Relaxed structures: P63/mmc Nb2AlC(0001) on P-4m2 AlInP2(112) [zincblende (110)]

17 cells of Nb2AlC(0001) on 3 of AlInP2(112), with [5-4-10] along [11-1]; the film is strained by −0.1% and −3.5% in the plane and +1.5% along its normal. The learned potential PET-MAD placed the film on the substrate, for up to three pairs of terminations. DFT then relaxed up to 6 Å on each side of the interface, with the rest of the substrate held and the rest of the film rigid, and the same atoms of each slab alone.

The interface (61 Al, 34 C, 27 In, 68 Nb and 54 P atoms), relaxed in r2SCAN+rVV10:
244
Lattice="0 8.0216 0 -16.9689 0 0 0 0 44.8" pbc="T T F"
P -12.788 5.844 7.204
P -7.132 5.844 7.204
P -1.476 5.844 7.204
P -12.989 2.04 7.366
P -7.332 2.04 7.366
P -1.676 2.04 7.366
Al -11.735 3.911 7.929
Al -6.079 3.911 7.929
Al -0.423 3.911 7.929
In -11.705 7.989 7.883
In -6.048 7.989 7.883
In -0.392 7.989 7.883
Al -14.154 1.945 9.427
Al -8.498 1.945 9.427
Al -2.841 1.945 9.427
P -15.575 3.85 9.405
P -9.918 3.85 9.405
P -4.262 3.85 9.405
In -14.143 5.938 9.379
In -8.487 5.938 9.379
In -2.831 5.938 9.379
P -15.546 0.022 9.597
P -9.89 0.022 9.597
P -4.234 0.022 9.597
P -12.744 1.855 11.38
P -7.088 1.855 11.38
P -1.431 1.855 11.38
In -11.338 3.963 11.523
In -5.681 3.963 11.523
In -0.025 3.963 11.523
P -12.769 6.053 11.55
P -7.113 6.053 11.55
P -1.456 6.053 11.55
Al -11.328 7.956 11.514
Al -5.671 7.956 11.514
Al -0.015 7.956 11.514
P -15.555 7.875 13.404
P -9.899 7.875 13.404
P -4.242 7.875 13.404
In -14.141 1.949 13.494
In -8.485 1.949 13.494
In -2.828 1.949 13.494
Al -14.141 5.96 13.494
Al -8.485 5.96 13.494
Al -2.828 5.96 13.494
P -15.555 4.045 13.584
P -9.899 4.045 13.584
P -4.242 4.045 13.584
P -12.727 5.881 15.41
P -7.07 5.881 15.41
P -1.414 5.881 15.41
Al -11.313 3.966 15.5
Al -5.656 3.966 15.5
Al 0 3.966 15.5
In -11.313 7.977 15.5
In -5.656 7.977 15.5
In 0 7.977 15.5
P -12.727 2.051 15.59
P -7.07 2.051 15.59
P -1.414 2.051 15.59
P -15.555 3.887 17.415
P -9.899 3.887 17.415
P -4.242 3.887 17.415
Al -14.141 1.972 17.505
Al -8.485 1.972 17.505
Al -2.828 1.972 17.505
In -14.141 5.983 17.505
In -8.485 5.983 17.505
In -2.828 5.983 17.505
P -15.555 0.057 17.595
P -9.899 0.057 17.595
P -4.242 0.057 17.595
P -12.735 1.857 19.445
P -7.049 1.884 19.395
Al -11.366 7.956 19.448
Al -0.069 0.021 19.479
P -1.524 1.899 19.494
In -0.032 3.925 19.488
In -11.387 3.97 19.457
In -5.592 3.951 19.538
Al -5.664 8.01 19.454
P -6.981 6.058 19.562
P -12.786 6.069 19.695
P -1.423 6.053 19.696
P -15.535 0.076 21.292
P -9.881 7.76 21.255
P -4.264 7.954 21.332
P -9.754 3.966 21.372
Al -8.436 5.894 21.397
In -8.438 1.802 21.5
P -15.452 3.985 21.474
Al -14.36 6.066 21.561
In -2.865 2.043 21.716
Al -2.868 6.064 21.656
In -13.82 2.012 21.773
P -4.368 4.123 21.758
In -10.806 7.482 23.519
In -16.459 0.316 23.564
Al -5.93 3.819 23.574
Al -16.396 3.966 23.601
Al -10.279 4.323 23.588
In -5.223 7.634 23.578
P -7.86 5.667 23.745
P -7.378 1.759 23.823
P -1.498 2.682 23.826
P -12.16 2.047 23.868
P -2.048 6.467 23.872
P -14.24 6.128 23.955
Nb -7.721 3.662 25.682
Nb -1.651 4.586 25.706
Nb -9.669 6.013 25.732
Nb -8.706 0.866 25.82
Nb -5.715 1.378 25.797
Nb -2.728 1.808 25.833
Nb -16.707 2.237 25.804
Nb -13.705 2.692 25.813
Nb -12.662 5.582 25.812
Nb -6.714 6.467 25.841
Nb -3.664 6.958 25.843
Nb -11.7 0.419 25.899
Nb -10.767 3.169 25.864
Nb -4.667 4.159 25.944
Nb -15.644 5.085 25.869
Nb -0.785 7.385 25.892
Nb -14.687 7.861 25.861
C -7.05 0.213 27.036
C -9.04 2.566 27.048
C -4.067 0.669 27.086
C -1.08 1.133 27.077
C -15.044 1.606 27.077
C -6.055 3.061 27.089
C -3.004 3.484 27.092
C -0.055 3.953 27.087
C -14.005 4.45 27.067
C -11.005 4.909 27.08
C -8.046 5.394 27.084
C -5.053 5.877 27.112
C -2.059 6.298 27.137
C -16.031 6.802 27.098
C -13.022 7.261 27.094
C -10.034 7.741 27.081
C -12.081 2.094 27.154
Nb -16.373 0.51 28.342
Nb -15.372 3.337 28.348
Nb -9.362 4.281 28.322
Nb -8.383 7.137 28.343
Nb -5.395 7.603 28.338
Nb -2.407 0.043 28.37
Nb -13.394 0.965 28.369
Nb -10.37 1.451 28.367
Nb -7.39 1.931 28.352
Nb -4.388 2.394 28.363
Nb -1.393 2.858 28.371
Nb -12.377 3.823 28.354
Nb -6.396 4.764 28.352
Nb -3.378 5.211 28.374
Nb -0.394 5.674 28.361
Nb -14.362 6.158 28.378
Nb -11.36 6.632 28.355
Al -11.738 0.341 30.625
Al -8.743 0.813 30.625
Al -5.749 1.284 30.625
Al -2.754 1.756 30.625
Al -16.729 2.228 30.625
Al -13.734 2.7 30.625
Al -10.739 3.172 30.625
Al -7.745 3.644 30.625
Al -4.75 4.116 30.625
Al -1.756 4.588 30.625
Al -15.73 5.059 30.625
Al -12.736 5.531 30.625
Al -9.741 6.003 30.625
Al -6.747 6.475 30.625
Al -3.752 6.947 30.625
Al -0.758 7.419 30.625
Al -14.732 7.891 30.625
Nb -2.414 0.03 32.885
Nb -16.388 0.502 32.885
Nb -13.394 0.973 32.885
Nb -10.399 1.445 32.885
Nb -7.405 1.917 32.885
Nb -4.41 2.389 32.885
Nb -1.416 2.861 32.885
Nb -15.39 3.333 32.885
Nb -12.396 3.805 32.885
Nb -9.401 4.277 32.885
Nb -6.407 4.748 32.885
Nb -3.412 5.22 32.885
Nb -0.418 5.692 32.885
Nb -14.392 6.164 32.885
Nb -11.397 6.636 32.885
Nb -8.403 7.108 32.885
Nb -5.409 7.58 32.885
C -7.066 0.189 34.16
C -4.072 0.661 34.16
C -1.077 1.133 34.16
C -15.051 1.605 34.16
C -12.057 2.077 34.16
C -9.062 2.549 34.16
C -6.068 3.02 34.16
C -3.073 3.492 34.16
C -0.079 3.964 34.16
C -14.053 4.436 34.16
C -11.059 4.908 34.16
C -8.064 5.38 34.16
C -5.07 5.852 34.16
C -2.075 6.323 34.16
C -16.05 6.795 34.16
C -13.055 7.267 34.16
C -10.061 7.739 34.16
Nb -11.715 0.348 35.419
Nb -8.72 0.82 35.419
Nb -5.726 1.292 35.419
Nb -2.731 1.764 35.419
Nb -16.705 2.236 35.419
Nb -13.711 2.707 35.419
Nb -10.716 3.179 35.419
Nb -7.722 3.651 35.419
Nb -4.727 4.123 35.419
Nb -1.733 4.595 35.419
Nb -15.707 5.067 35.419
Nb -12.713 5.538 35.419
Nb -9.718 6.01 35.419
Nb -6.724 6.482 35.419
Nb -3.729 6.954 35.419
Nb -0.735 7.426 35.419
Nb -14.709 7.898 35.419
Al -2.383 0.036 37.666
Al -16.358 0.507 37.666
Al -13.363 0.979 37.666
Al -10.368 1.451 37.666
Al -7.374 1.923 37.666
Al -4.38 2.395 37.666
Al -1.385 2.867 37.666
Al -15.359 3.339 37.666
Al -12.365 3.811 37.666
Al -9.37 4.282 37.666
Al -6.376 4.754 37.666
Al -3.381 5.226 37.666
Al -0.387 5.698 37.666
Al -14.361 6.17 37.666
Al -11.367 6.642 37.666
Al -8.372 7.114 37.666
Al -5.378 7.585 37.666

The strained slab of P63/mmc Nb2AlC(0001) alone (34 Al, 34 C and 68 Nb atoms), relaxed in r2SCAN+rVV10:
136
Lattice="0 8.0216 0 -16.9689 0 0 0 0 25.6" pbc="T T F"
Nb -11.682 0.338 6.891
Nb -8.688 0.81 6.891
Nb -5.693 1.282 6.891
Nb -2.699 1.754 6.891
Nb -16.673 2.225 6.891
Nb -13.679 2.697 6.891
Nb -10.684 3.169 6.891
Nb -7.69 3.641 6.891
Nb -4.695 4.113 6.891
Nb -1.701 4.585 6.891
Nb -15.675 5.057 6.891
Nb -12.681 5.529 6.891
Nb -9.686 6 6.891
Nb -6.692 6.472 6.891
Nb -3.697 6.944 6.891
Nb -0.703 7.416 6.891
Nb -14.677 7.888 6.891
C -7.029 0.175 8.108
C -4.035 0.647 8.108
C -1.04 1.119 8.108
C -15.015 1.591 8.108
C -12.02 2.063 8.108
C -9.026 2.535 8.108
C -6.031 3.007 8.108
C -3.037 3.478 8.108
C -0.042 3.95 8.108
C -14.017 4.422 8.108
C -11.022 4.894 8.108
C -8.028 5.366 8.108
C -5.033 5.838 8.108
C -2.038 6.31 8.108
C -16.013 6.782 8.108
C -13.018 7.253 8.108
C -10.024 7.725 8.108
Nb -2.373 0.012 9.385
Nb -16.348 0.484 9.385
Nb -13.353 0.956 9.385
Nb -10.359 1.428 9.385
Nb -7.364 1.9 9.385
Nb -4.37 2.371 9.385
Nb -1.375 2.843 9.385
Nb -15.35 3.315 9.385
Nb -12.355 3.787 9.385
Nb -9.361 4.259 9.385
Nb -6.366 4.731 9.385
Nb -3.372 5.203 9.385
Nb -0.377 5.674 9.385
Nb -14.351 6.146 9.385
Nb -11.357 6.618 9.385
Nb -8.362 7.09 9.385
Nb -5.368 7.562 9.385
Al -11.717 0.321 11.655
Al -8.723 0.793 11.655
Al -5.729 1.264 11.655
Al -2.734 1.736 11.655
Al -16.708 2.208 11.655
Al -13.714 2.68 11.655
Al -10.719 3.152 11.655
Al -7.725 3.624 11.655
Al -4.73 4.096 11.655
Al -1.736 4.568 11.655
Al -15.71 5.039 11.655
Al -12.716 5.511 11.655
Al -9.721 5.983 11.655
Al -6.727 6.455 11.655
Al -3.732 6.927 11.655
Al -0.738 7.399 11.655
Al -14.712 7.871 11.655
Nb -2.394 0.01 13.914
Nb -16.368 0.482 13.914
Nb -13.374 0.954 13.914
Nb -10.379 1.425 13.914
Nb -7.385 1.897 13.914
Nb -4.39 2.369 13.914
Nb -1.396 2.841 13.914
Nb -15.37 3.313 13.914
Nb -12.376 3.785 13.914
Nb -9.381 4.256 13.914
Nb -6.387 4.728 13.914
Nb -3.392 5.2 13.914
Nb -0.398 5.672 13.914
Nb -14.372 6.144 13.914
Nb -11.377 6.616 13.914
Nb -8.383 7.088 13.914
Nb -5.388 7.559 13.914
C -7.046 0.169 15.19
C -4.051 0.641 15.19
C -1.057 1.113 15.19
C -15.031 1.585 15.19
C -12.037 2.057 15.19
C -9.042 2.529 15.19
C -6.048 3 15.19
C -3.053 3.472 15.19
C -0.059 3.944 15.19
C -14.033 4.416 15.19
C -11.039 4.888 15.19
C -8.044 5.36 15.19
C -5.05 5.832 15.19
C -2.055 6.303 15.19
C -16.029 6.775 15.19
C -13.035 7.247 15.19
C -10.04 7.719 15.19
Nb -11.694 0.328 16.449
Nb -8.7 0.8 16.449
Nb -5.705 1.272 16.449
Nb -2.711 1.744 16.449
Nb -16.685 2.216 16.449
Nb -13.691 2.687 16.449
Nb -10.696 3.159 16.449
Nb -7.702 3.631 16.449
Nb -4.707 4.103 16.449
Nb -1.713 4.575 16.449
Nb -15.687 5.047 16.449
Nb -12.693 5.518 16.449
Nb -9.698 5.99 16.449
Nb -6.704 6.462 16.449
Nb -3.709 6.934 16.449
Nb -0.715 7.406 16.449
Nb -14.689 7.878 16.449
Al -2.363 0.016 18.696
Al -16.337 0.487 18.696
Al -13.343 0.959 18.696
Al -10.348 1.431 18.696
Al -7.354 1.903 18.696
Al -4.359 2.375 18.696
Al -1.365 2.847 18.696
Al -15.339 3.319 18.696
Al -12.345 3.791 18.696
Al -9.35 4.262 18.696
Al -6.356 4.734 18.696
Al -3.361 5.206 18.696
Al -0.367 5.678 18.696
Al -14.341 6.15 18.696
Al -11.347 6.622 18.696
Al -8.352 7.094 18.696
Al -5.358 7.565 18.696
